Relaxed structures: CaLa2Cu3

Films of CaLa2Cu3 with (110) faces were cut to different thicknesses. Each has the bulk's composition, and bare surfaces. The in-plane lattice was held at the bulk's, and all atoms relaxed.

CaLa2Cu3 (P4/mmm), relaxed in PBEsol (GPAW):
{"group": "P4/mmm", "cell": {"a": 3.554, "c": 10.817}, "sites": [["Ca", "1a", 0, 0, 0], ["Cu", "1d", 0.5, 0.5, 0.5], ["Cu", "2h", 0.5, 0.5, 0.1702], ["La", "2g", 0, 0, 0.33]]}

The (110) surface of CaLa2Cu3 (P4/mmm), 10.0 Å film, relaxed in r2SCAN (VASP):
24
Lattice="10.9199 0 0 0 5.098 0 0 0 20.5111" pbc="T T F"
La 3.673 2.549 6.243
La 7.247 2.549 6.243
Ca 0 2.549 6.459
Cu 5.46 0 6.774
Cu 1.88 0 6.855
Cu 9.04 0 6.855
Cu 5.46 2.549 8.538
Cu 1.996 2.549 8.619
Cu 8.924 2.549 8.619
Ca 0 0 9.082
La 3.636 0 9.109
La 7.284 0 9.109
Ca 0 2.549 11.429
La 3.636 2.549 11.402
La 7.284 2.549 11.402
Cu 1.996 0 11.892
Cu 8.924 0 11.892
Cu 5.46 0 11.973
Cu 1.88 2.549 13.657
Cu 5.46 2.549 13.737
Cu 9.04 2.549 13.657
Ca 0 0 14.052
La 3.673 0 14.268
La 7.247 0 14.268

The (110) surface of CaLa2Cu3 (P4/mmm), 10.0 Å film, relaxed in PBEsol (GPAW):
24
Lattice="10.8143 0 0 0 5.0257 0 0 0 20.5111" pbc="T T F"
La 3.64 2.513 6.281
La 7.174 2.513 6.281
Ca 0 2.513 6.457
Cu 1.896 0 6.907
Cu 5.407 0 6.857
Cu 8.919 0 6.907
Cu 1.968 2.513 8.612
Cu 5.407 2.513 8.551
Cu 8.846 2.513 8.612
Ca 0 0 9.087
La 3.607 0 9.173
La 7.207 0 9.173
La 3.607 2.513 11.338
La 7.207 2.513 11.338
Ca 0 2.513 11.424
Cu 1.968 0 11.899
Cu 8.846 0 11.899
Cu 5.407 0 11.96
Cu 1.896 2.513 13.604
Cu 8.919 2.513 13.604
Cu 5.407 2.513 13.654
Ca 0 0 14.054
La 3.64 0 14.23
La 7.174 0 14.23
